Relaxed structures: F-43m ZnSe(110) on I-42d AgAlTe2(101)

6 cells of ZnSe(110) on 3 of AgAlTe2(101), with [1-10] along [1-3-1]; the film is strained by −1.7% and −2.8% in the plane and +1.7% along its normal. The learned potential PET-MAD placed the film on the substrate, for up to three pairs of terminations. DFT then relaxed up to 6 Å on each side of the interface, with the rest of the substrate held and the rest of the film rigid, and the same atoms of each slab alone.

The interface (24 Ag, 24 Al, 60 Se, 48 Te and 60 Zn atoms), relaxed in r2SCAN+rVV10:
216
Lattice="9.5066 6.7986 0 -9.5066 6.7986 0 0 0 56" pbc="T T F"
Te -7.851 7.977 7.139
Te -1.513 7.977 7.139
Te 4.825 7.977 7.139
Te -4.704 5.383 8.097
Te 1.634 5.383 8.097
Te -1.535 12.182 8.097
Al -3.585 3.091 8.391
Al 2.753 3.091 8.391
Al -0.416 9.89 8.391
Al 0.004 0.51 9.015
Al -3.165 7.308 9.015
Al 3.173 7.308 9.015
Te -1.454 2.64 9.745
Te -4.623 9.439 9.745
Te 1.715 9.439 9.745
Ag -6.191 4.862 10.393
Ag 0.147 4.862 10.393
Ag 6.484 4.862 10.393
Te -8.073 6.777 11.165
Te -1.735 6.777 11.165
Te 4.602 6.777 11.165
Ag -6.358 8.859 11.844
Ag -0.02 8.859 11.844
Ag 6.318 8.859 11.844
Te -4.753 4.203 12.686
Te 1.584 4.203 12.686
Te -1.584 11.002 12.686
Al -3.169 6.212 13.274
Al 3.169 6.212 13.274
Al 0 13.011 13.274
Te -1.456 1.482 13.975
Te -4.625 8.281 13.975
Te 1.713 8.281 13.975
Al 0 3.551 14.675
Al -3.169 10.35 14.675
Al 3.169 10.35 14.675
Te -1.584 5.56 15.263
Te 4.753 5.56 15.263
Te 1.584 12.359 15.263
Ag -6.338 7.689 16.077
Ag 0 7.689 16.077
Ag 6.338 7.689 16.077
Te 1.456 2.959 16.778
Te -1.713 9.758 16.778
Te 4.625 9.758 16.778
Ag -3.169 5.028 17.479
Ag 3.169 5.028 17.479
Ag 0 11.827 17.479
Te -4.753 7.157 18.294
Te 1.584 7.157 18.294
Te 7.922 7.157 18.294
Al 0 2.368 18.881
Al -3.169 9.166 18.881
Al 3.169 9.166 18.881
Te -1.456 4.436 19.582
Te 4.882 4.436 19.582
Te 1.713 11.235 19.582
Al -6.338 6.505 20.283
Al 0 6.505 20.283
Al 6.338 6.505 20.283
Te 1.584 1.716 20.87
Te -1.584 8.514 20.87
Te 4.753 8.514 20.87
Ag -3.169 3.845 21.684
Ag 3.169 3.845 21.684
Ag 0 10.643 21.684
Te -4.882 5.913 22.385
Te 1.456 5.913 22.385
Te 7.794 5.913 22.385
Ag 0 1.184 23.086
Ag -3.169 7.982 23.086
Ag 3.169 7.982 23.086
Te 1.711 10.199 23.773
Te -4.771 10.095 23.912
Te -1.678 3.232 23.979
Al -0.115 5.31 24.446
Al 6.368 5.271 24.473
Al -6.25 5.364 24.542
Te 4.76 7.209 25.189
Te -7.784 7.422 25.195
Te -1.3 7.538 25.215
Al 3.067 2.783 25.856
Al 0.356 9.503 25.879
Al -3.383 2.567 25.955
Te -1.36 11.444 26.339
Te -4.462 4.971 26.408
Te 1.394 4.7 26.523
Ag -0.408 0.395 26.86
Ag -3.396 7.57 26.963
Ag 3.267 6.553 27.496
Te 2.31 9.262 27.56
Ag -0.241 3.079 27.895
Te -5.348 9.09 28.129
Ag -3.052 10.383 28.077
Te 7.014 8.363 28.178
Ag -6.287 4.83 28.585
Se -2.789 4.519 30.235
Se 3.531 6.721 30.195
Se 0.002 8.835 30.346
Zn 2.389 8.873 30.299
Se 0.5 2.177 30.368
Zn 5.912 6.963 30.409
Se -2.779 11.483 30.428
Zn 2.876 2.07 30.505
Se -6.029 6.515 30.504
Zn -0.541 4.248 30.912
Zn -3.706 6.525 30.996
Zn -0.542 11.007 30.976
Zn -3.592 3.473 32.31
Zn 2.871 5.696 32.309
Se 3.484 10.014 32.308
Zn -0.347 1.172 32.422
Se 3.568 3.37 32.424
Se 6.746 7.995 32.439
Zn -3.55 10.345 32.421
Se 0.436 5.676 32.527
Zn -0.42 7.948 32.509
Zn -6.698 5.503 32.571
Se -2.838 8.008 32.594
Se 0.407 12.465 32.561
Se -2.823 4.496 34.441
Se 3.557 6.74 34.443
Se 0.386 2.248 34.491
Zn 2.801 2.289 34.475
Zn -0.397 4.537 34.514
Se -5.977 6.768 34.51
Zn 5.968 6.853 34.463
Se 0.404 9.045 34.514
Zn 2.831 9.049 34.458
Se -2.795 11.346 34.508
Zn -0.395 11.321 34.543
Zn -3.575 6.785 34.553
Zn -0.377 1.143 36.523
Zn -3.546 3.41 36.523
Se 3.553 3.384 36.522
Se 0.384 5.65 36.522
Zn -6.715 5.676 36.523
Zn 2.792 5.676 36.523
Se -2.785 7.916 36.522
Zn -0.377 7.942 36.523
Se 6.721 7.916 36.522
Zn -3.546 10.208 36.523
Se 3.553 10.182 36.522
Se 0.384 12.448 36.522
Se 0.384 2.251 38.551
Zn 2.792 2.276 38.552
Se -2.785 4.517 38.551
Zn -0.377 4.543 38.552
Se -5.954 6.783 38.551
Zn -3.546 6.809 38.552
Se 3.553 6.783 38.551
Zn 5.961 6.809 38.552
Se 0.384 9.049 38.551
Zn 2.792 9.075 38.552
Se -2.785 11.315 38.551
Zn -0.377 11.341 38.552
Zn -0.377 1.143 40.581
Zn -3.546 3.41 40.581
Se 3.553 3.384 40.58
Se 0.384 5.65 40.58
Zn -6.715 5.676 40.581
Zn 2.792 5.676 40.581
Se -2.785 7.916 40.58
Zn -0.377 7.942 40.581
Se 6.721 7.916 40.58
Zn -3.546 10.208 40.581
Se 3.553 10.182 40.58
Se 0.384 12.448 40.58
Se 0.384 2.251 42.609
Zn 2.792 2.276 42.61
Se -2.785 4.517 42.609
Zn -0.377 4.543 42.61
Se -5.954 6.783 42.609
Zn -3.546 6.809 42.61
Se 3.553 6.783 42.609
Zn 5.961 6.809 42.61
Se 0.384 9.049 42.609
Zn 2.792 9.075 42.61
Se -2.785 11.315 42.609
Zn -0.377 11.341 42.61
Zn -0.385 1.132 44.606
Zn -3.554 3.398 44.606
Zn -6.723 5.664 44.606
Zn 2.784 5.664 44.606
Zn -0.385 7.931 44.606
Zn -3.554 10.197 44.606
Se 3.54 3.365 44.659
Se 0.371 5.632 44.659
Se -2.798 7.898 44.659
Se 6.709 7.898 44.659
Se 3.54 10.164 44.659
Se 0.371 12.43 44.659
Se 0.384 2.255 46.628
Se -2.785 4.521 46.628
Se -5.954 6.787 46.628
Se 3.553 6.787 46.628
Se 0.384 9.053 46.628
Se -2.785 11.319 46.628
Zn 2.8 2.295 46.756
Zn -0.369 4.561 46.756
Zn -3.538 6.827 46.756
Zn 5.969 6.827 46.756
Zn 2.8 9.094 46.756
Zn -0.369 11.36 46.756
Zn -0.612 0.799 48.216
Zn -3.781 3.066 48.216
Zn -6.95 5.332 48.216
Zn 2.557 5.332 48.216
Zn -0.612 7.598 48.216
Zn -3.781 9.864 48.216
Se 3.473 3.265 48.875
Se 0.304 5.531 48.875
Se -2.865 7.798 48.875
Se 6.642 7.798 48.875
Se 3.473 10.064 48.875
Se 0.304 12.33 48.875

The strained slab of F-43m ZnSe(110) alone (60 Se and 60 Zn atoms), relaxed in r2SCAN+rVV10:
120
Lattice="9.5066 6.7986 0 -9.5066 6.7986 0 0 0 32" pbc="T T F"
Se 0.305 2.127 6.69
Se -2.864 4.394 6.69
Se -6.033 6.66 6.69
Se 3.474 6.66 6.69
Se 0.305 8.926 6.69
Se -2.864 11.192 6.69
Zn 2.557 1.929 7.347
Zn -0.612 4.196 7.347
Zn -3.781 6.462 7.347
Zn 5.726 6.462 7.347
Zn 2.557 8.728 7.347
Zn -0.612 10.994 7.347
Zn -0.365 1.156 8.809
Zn -3.534 3.422 8.809
Zn -6.703 5.689 8.809
Zn 2.803 5.689 8.809
Zn -0.365 7.955 8.809
Zn -3.534 10.221 8.809
Se 3.555 3.382 8.938
Se 0.386 5.648 8.938
Se -2.783 7.915 8.938
Se 6.723 7.915 8.938
Se 3.555 10.181 8.938
Se 0.386 12.447 8.938
Se 0.373 2.225 10.908
Se -2.796 4.491 10.908
Se -5.965 6.758 10.908
Se 3.542 6.758 10.908
Se 0.373 9.024 10.908
Se -2.796 11.29 10.908
Zn 2.788 2.258 10.959
Zn -0.381 4.524 10.959
Zn -3.55 6.791 10.959
Zn 5.956 6.791 10.959
Zn 2.788 9.057 10.959
Zn -0.381 11.323 10.959
Zn -0.373 1.137 12.958
Zn -3.542 3.403 12.958
Se 3.557 3.377 12.957
Se 0.388 5.643 12.957
Zn -6.71 5.669 12.958
Zn 2.796 5.669 12.958
Se -2.781 7.91 12.957
Zn -0.373 7.935 12.958
Se 6.725 7.91 12.957
Zn -3.542 10.201 12.958
Se 3.557 10.176 12.957
Se 0.388 12.442 12.957
Se 0.388 2.244 14.986
Zn 2.796 2.27 14.987
Se -2.781 4.51 14.986
Zn -0.373 4.536 14.987
Se -5.95 6.777 14.986
Zn -3.542 6.802 14.987
Se 3.557 6.777 14.986
Zn 5.965 6.802 14.987
Se 0.388 9.043 14.986
Zn 2.796 9.068 14.987
Se -2.781 11.309 14.986
Zn -0.373 11.335 14.987
Zn -0.373 1.137 17.016
Zn -3.542 3.403 17.016
Se 3.557 3.377 17.015
Se 0.388 5.643 17.015
Zn -6.71 5.669 17.016
Zn 2.796 5.669 17.016
Se -2.781 7.91 17.015
Zn -0.373 7.935 17.016
Se 6.725 7.91 17.015
Zn -3.542 10.201 17.016
Se 3.557 10.176 17.015
Se 0.388 12.442 17.015
Se 0.388 2.244 19.044
Zn 2.796 2.27 19.045
Se -2.781 4.51 19.044
Zn -0.373 4.536 19.045
Se -5.95 6.777 19.044
Zn -3.542 6.802 19.045
Se 3.557 6.777 19.044
Zn 5.965 6.802 19.045
Se 0.388 9.043 19.044
Zn 2.796 9.068 19.045
Se -2.781 11.309 19.044
Zn -0.373 11.335 19.045
Zn -0.381 1.125 21.041
Zn -3.55 3.392 21.041
Zn -6.719 5.658 21.041
Zn 2.788 5.658 21.041
Zn -0.381 7.924 21.041
Zn -3.55 10.19 21.041
Se 3.544 3.359 21.094
Se 0.375 5.625 21.094
Se -2.794 7.891 21.094
Se 6.713 7.891 21.094
Se 3.544 10.158 21.094
Se 0.375 12.424 21.094
Se 0.388 2.248 23.063
Se -2.781 4.514 23.063
Se -5.949 6.78 23.063
Se 3.557 6.78 23.063
Se 0.388 9.047 23.063
Se -2.78 11.313 23.063
Zn 2.804 2.288 23.191
Zn -0.365 4.554 23.191
Zn -3.533 6.821 23.191
Zn 5.973 6.821 23.191
Zn 2.804 9.087 23.191
Zn -0.365 11.353 23.191
Zn -0.608 0.793 24.651
Zn -3.777 3.059 24.651
Zn -6.946 5.325 24.651
Zn 2.561 5.325 24.651
Zn -0.608 7.591 24.651
Zn -3.777 9.857 24.651
Se 3.477 3.259 25.31
Se 0.308 5.525 25.31
Se -2.861 7.791 25.31
Se 6.646 7.791 25.31
Se 3.477 10.057 25.31
Se 0.308 12.323 25.31

The interface (24 Ag, 24 Al, 60 Se, 48 Te and 60 Zn atoms), relaxed in r2SCAN+rVV10:
216
Lattice="9.5066 6.7986 0 -9.5066 6.7986 0 0 0 56" pbc="T T F"
Te -2.223 3.923 7.135
Te 4.115 3.923 7.135
Te 0.946 10.721 7.135
Ag -0.236 2.425 7.953
Ag -3.405 9.223 7.953
Ag 2.933 9.223 7.953
Ag -6.717 5.281 8.606
Ag -0.379 5.281 8.606
Ag 5.958 5.281 8.606
Te -7.758 7.901 9.065
Te -1.42 7.901 9.065
Te 4.918 7.901 9.065
Al -3.079 3.264 9.483
Al 3.259 3.264 9.483
Al 0.09 10.063 9.483
Te -4.579 5.293 10.305
Te 1.759 5.293 10.305
Te -1.41 12.092 10.305
Al 0.016 0.611 10.984
Al -3.153 7.41 10.984
Al 3.185 7.41 10.984
Te -1.575 2.606 11.555
Te -4.743 9.405 11.555
Te 1.594 9.405 11.555
Ag -6.338 4.735 12.387
Ag 0 4.735 12.387
Ag 6.338 4.735 12.387
Te -8.051 6.804 13.088
Te -1.713 6.804 13.088
Te 4.625 6.804 13.088
Ag -6.338 8.873 13.789
Ag 0 8.873 13.789
Ag 6.338 8.873 13.789
Te -4.753 4.203 14.603
Te 1.584 4.203 14.603
Te -1.584 11.002 14.603
Al -3.169 6.212 15.191
Al 3.169 6.212 15.191
Al 0 13.011 15.191
Te -1.456 1.482 15.892
Te -4.625 8.281 15.892
Te 1.713 8.281 15.892
Al 0 3.551 16.592
Al -3.169 10.35 16.592
Al 3.169 10.35 16.592
Te -1.584 5.56 17.18
Te 4.753 5.56 17.18
Te 1.584 12.359 17.18
Ag -6.338 7.689 17.994
Ag 0 7.689 17.994
Ag 6.338 7.689 17.994
Te 1.456 2.959 18.695
Te -1.713 9.758 18.695
Te 4.625 9.758 18.695
Ag -3.169 5.028 19.396
Ag 3.169 5.028 19.396
Ag 0 11.827 19.396
Te -4.753 7.157 20.211
Te 1.584 7.157 20.211
Te 7.922 7.157 20.211
Al 0 2.368 20.798
Al -3.169 9.166 20.798
Al 3.169 9.166 20.798
Te -1.456 4.436 21.499
Te 4.882 4.436 21.499
Te 1.713 11.235 21.499
Al -6.338 6.505 22.2
Al 0 6.505 22.2
Al 6.338 6.505 22.2
Te 1.584 1.716 22.787
Te -1.584 8.514 22.787
Te 4.753 8.514 22.787
Ag -3.167 3.86 23.633
Ag 3.296 3.761 23.721
Ag 0.09 10.54 23.717
Te 7.79 5.867 24.239
Te 1.471 5.848 24.328
Te -4.834 6.017 24.256
Ag -0.25 1.324 24.859
Ag -3.099 8.052 25.1
Ag 3.608 7.503 25.162
Te 2.075 9.886 25.527
Te -1.752 3.393 26.008
Te -4.675 10.156 26.041
Al -6.543 5.507 26.18
Al -0.023 5.328 26.425
Al -0.303 9.471 26.363
Al 6.47 5.424 26.494
Te -8.025 7.474 26.935
Te -1.45 7.363 27.23
Te 5.068 7.396 27.531
Te -0.862 11.515 27.703
Al 3.105 2.457 27.842
Al -3.499 3.121 27.977
Te -5.082 5.207 28.281
Te 1.615 4.515 28.419
Se -5.984 8.443 30.194
Se -2.6 3.497 30.256
Zn -6.771 6.046 30.324
Se 3.295 8.588 30.325
Se -3.105 10.914 30.362
Se 0.358 13.209 30.386
Zn -0.197 4.17 30.451
Se -0.075 6.559 30.503
Zn 2.294 6.441 30.627
Zn -0.747 11.12 30.649
Zn 5.55 8.362 30.921
Zn -3.708 8.743 30.893
Zn 2.707 2.799 32.325
Zn -3.596 4.876 32.26
Se 0.315 2.854 32.434
Se -5.997 5.03 32.401
Se 3.362 5.125 32.403
Zn 2.614 9.56 32.417
Se 0.197 9.727 32.445
Zn -0.333 0.513 32.459
Zn 5.778 4.974 32.503
Se -2.962 7.236 32.533
Se 6.705 7.217 32.609
Zn -0.546 7.436 32.624
Se -2.876 3.94 34.429
Zn -6.761 6.159 34.446
Se -6.109 8.495 34.424
Zn -0.456 3.919 34.481
Se 0.275 6.222 34.536
Zn 2.686 6.179 34.49
Zn -3.718 8.411 34.532
Se 3.425 8.487 34.474
Zn 5.842 8.454 34.516
Se -2.921 10.693 34.522
Zn -0.498 10.751 34.514
Se 0.325 13.019 34.526
Zn -0.485 0.513 36.521
Se 0.276 2.805 36.521
Zn 2.684 2.78 36.521
Zn -3.654 5.046 36.521
Zn 5.853 5.046 36.521
Se -6.062 5.072 36.521
Se 3.445 5.072 36.521
Se -2.893 7.338 36.521
Zn -0.485 7.312 36.521
Se 6.614 7.338 36.521
Se 0.276 9.604 36.521
Zn 2.684 9.578 36.521
Se -2.893 3.938 38.55
Se 0.276 6.205 38.55
Se -6.062 8.471 38.55
Se 3.445 8.471 38.55
Se -2.893 10.737 38.55
Se 0.276 13.003 38.55
Zn -0.485 3.913 38.55
Zn -6.822 6.179 38.55
Zn 2.684 6.179 38.55
Zn -3.654 8.445 38.55
Zn 5.853 8.445 38.55
Zn -0.485 10.711 38.55
Zn -0.485 0.513 40.579
Se 0.276 2.805 40.579
Zn 2.684 2.78 40.579
Zn -3.654 5.046 40.579
Zn 5.853 5.046 40.579
Se -6.062 5.072 40.579
Se 3.445 5.072 40.579
Se -2.893 7.338 40.579
Zn -0.485 7.312 40.579
Se 6.614 7.338 40.579
Se 0.276 9.604 40.579
Zn 2.684 9.578 40.579
Se -2.893 3.938 42.608
Zn -0.485 3.913 42.608
Zn -6.822 6.179 42.608
Se 0.276 6.205 42.608
Zn 2.684 6.179 42.608
Zn -3.654 8.445 42.608
Zn 5.853 8.445 42.608
Se -6.062 8.471 42.608
Se 3.445 8.471 42.608
Se -2.893 10.737 42.608
Zn -0.485 10.711 42.608
Se 0.276 13.003 42.608
Zn -0.493 0.525 44.604
Zn 2.676 2.791 44.604
Zn -3.662 5.057 44.604
Zn 5.844 5.057 44.604
Zn -0.493 7.323 44.604
Zn 2.676 9.59 44.604
Se 0.263 2.824 44.657
Se -6.075 5.09 44.657
Se 3.432 5.09 44.657
Se -2.906 7.356 44.657
Se 6.601 7.356 44.657
Se 0.263 9.622 44.657
Se -2.893 3.935 46.626
Se 0.276 6.201 46.626
Se -6.061 8.467 46.626
Se 3.445 8.467 46.626
Se -2.893 10.733 46.626
Se 0.276 12.999 46.626
Zn -0.477 3.894 46.754
Zn -6.814 6.16 46.754
Zn 2.692 6.16 46.754
Zn -3.646 8.427 46.754
Zn 5.861 8.427 46.754
Zn -0.477 10.693 46.754
Zn -0.72 0.857 48.215
Zn 2.449 3.124 48.215
Zn -3.889 5.39 48.215
Zn 5.618 5.39 48.215
Zn -0.72 7.656 48.215
Zn 2.449 9.922 48.215
Se 0.196 2.924 48.874
Se -6.141 5.19 48.874
Se 3.365 5.19 48.874
Se -2.973 7.456 48.874
Se 6.534 7.456 48.874
Se 0.196 9.723 48.874
